Relaxed surfaces of LiNa3S4 (P-6m2)

Miller indices refer to the conventional cell with roughly a = 4.3 Å, c = 10.2 Å. A slab's termination, or an adsorbate's site, needn't be the most stable one. Unless it was free, the lattice is the bulk crystal's, which may come from another functional.

A (10-10) slab (3 Li, 9 Na and 12 S atoms), relaxed in r2SCAN+rVV10 with the first 8 atoms held:
24
Lattice="4.2976 0 0 0 10.2192 0 0 0 27.2261" pbc="T T F"
S 2.149 1.069 12.372
Na 2.149 5.11 12.372
S 2.149 9.151 12.372
Na 0 2.541 13.613
Na 0 7.679 13.613
Li 2.149 0 14.854
S 2.149 4.028 14.854
S 2.149 6.192 14.854
Li 2.149 0 8.221
S 0 1.077 8.843
S 0 9.142 8.843
Na 2.149 2.629 10
Na 2.149 7.59 10
S 0 4.041 11.029
S 0 6.179 11.029
Li 0 0 11.229
S 0 1.065 16.058
S 0 9.154 16.058
Na 0 5.11 16.163
Na 2.149 2.515 17.257
Na 2.149 7.704 17.257
S 0 4.019 18.708
S 0 6.2 18.708
Na 2.149 5.11 19.9

A (11-20) slab (5 Li, 15 Na and 20 S atoms), relaxed in r2SCAN+rVV10 with the first 8 atoms held:
40
Lattice="7.4437 0 0 0 10.2192 0 0 0 23.4152" pbc="T T F"
Li 2.481 0 11.708
S 4.962 1.069 11.708
Na 0 2.541 11.708
S 2.481 4.028 11.708
Na 4.962 5.11 11.708
S 2.481 6.192 11.708
Na 0 7.679 11.708
S 4.962 9.151 11.708
Na 4.793 5.11 7.223
S 2.351 4.032 7.288
S 2.351 6.187 7.288
Na 0.104 2.451 7.547
Na 0.104 7.768 7.547
S 5.148 1.07 7.642
S 5.148 9.149 7.642
Li 3.079 0 8.166
S 6.151 4.032 9.44
S 6.151 6.187 9.44
Na 3.717 2.66 9.519
Na 1.241 5.11 9.505
Na 3.717 7.559 9.519
S 1.349 1.07 9.627
S 1.349 9.15 9.627
Li 6.131 0 9.66
Li 6.131 0 13.756
S 1.349 1.07 13.788
S 1.349 9.15 13.788
Na 3.717 2.66 13.896
Na 1.241 5.11 13.91
Na 3.717 7.559 13.896
S 6.151 4.032 13.976
S 6.151 6.187 13.976
Li 3.079 0 15.249
S 5.148 1.07 15.773
S 5.148 9.149 15.773
Na 0.104 2.451 15.868
Na 0.104 7.768 15.868
S 2.351 4.032 16.127
S 2.351 6.187 16.127
Na 4.793 5.11 16.192

A (0001) slab (4 Li, 12 Na and 16 S atoms), relaxed in r2SCAN+rVV10 with the first 18 atoms held:
32
Lattice="4.2976 0 0 0 7.4437 0 0 0 35.2585" pbc="T T F"
Na 0 0 12.491
Na 2.149 3.722 12.491
S 0 2.481 13.978
S 2.149 6.203 13.978
Na 2.149 1.241 15.06
Na 0 4.962 15.06
S 0 2.481 16.142
S 2.149 6.203 16.142
Na 0 0 17.629
Na 2.149 3.722 17.629
S 2.149 1.241 19.101
S 0 4.962 19.101
Li 0 2.481 20.17
Li 2.149 6.203 20.17
S 2.149 1.241 21.239
S 0 4.962 21.239
Na 0 0 22.711
Na 2.149 3.722 22.711
Na 0 0.589 8.837
S 0 5.429 8.967
S 2.149 2.223 9.193
Li 0 3.236 9.591
Li 2.149 5.94 10.049
S 2.149 0.873 10.851
S 0 5.058 11.073
S 2.149 6.182 24.145
S 0 2.511 24.271
Na 0 5.037 25.24
Na 2.149 1.168 25.338
S 2.149 6.194 26.311
S 0 2.448 26.426
Na 2.149 3.756 27.343

A (10-11) slab (6 Li, 18 Na and 24 S atoms), relaxed in r2SCAN+rVV10 with the first 18 atoms held:
48
Lattice="8.5952 0 0 2.1488 10.8759 0 0 0 25.3114" pbc="T T F"
Na 2.149 1.114 10.907
Na 6.446 1.114 10.907
Li 2.149 9.178 11.203
Li 6.446 9.178 11.203
S 4.298 7.749 12.003
S 8.595 7.749 12.003
S 4.298 2.086 12.582
S 8.595 2.086 12.582
Na 2.149 5.941 12.665
Na 6.446 5.941 12.665
S 4.298 9.757 12.735
S 8.595 9.757 12.735
S 4.298 4.12 13.322
S 8.595 4.12 13.322
Na 2.149 2.678 14.118
Na 6.446 2.678 14.118
Na 2.149 10.716 14.404
Na 6.446 10.716 14.404
Na 8.601 2.608 7.599
Li 4.335 10.048 8.382
Li 8.553 10.068 8.369
S 6.444 8.809 8.651
S 2.144 8.906 8.672
S 6.445 3.305 8.981
S 2.151 3.356 8.978
S 8.593 0.146 9.124
Na 4.306 6.982 9.239
S 4.297 0.006 9.261
Na 8.585 7.028 9.257
S 6.469 5.333 9.669
S 2.125 5.37 9.703
Na 4.299 3.866 10.498
Na 8.594 3.927 10.595
Li 8.333 7.716 14.422
Li 4.594 8.108 14.639
S 6.331 6.443 15.42
S 1.699 6.698 15.455
Na 3.949 5.004 16.038
S 6.633 8.451 16.044
Na 8.472 4.656 16.123
S 6.425 0.71 16.236
S 2.124 0.892 16.169
S 2.806 8.385 16.17
S 6.413 2.767 16.933
S 2.091 2.936 16.924
Na 9.021 8.808 17.144
Na 4.224 1.436 17.671
Na 8.609 1.4 17.687
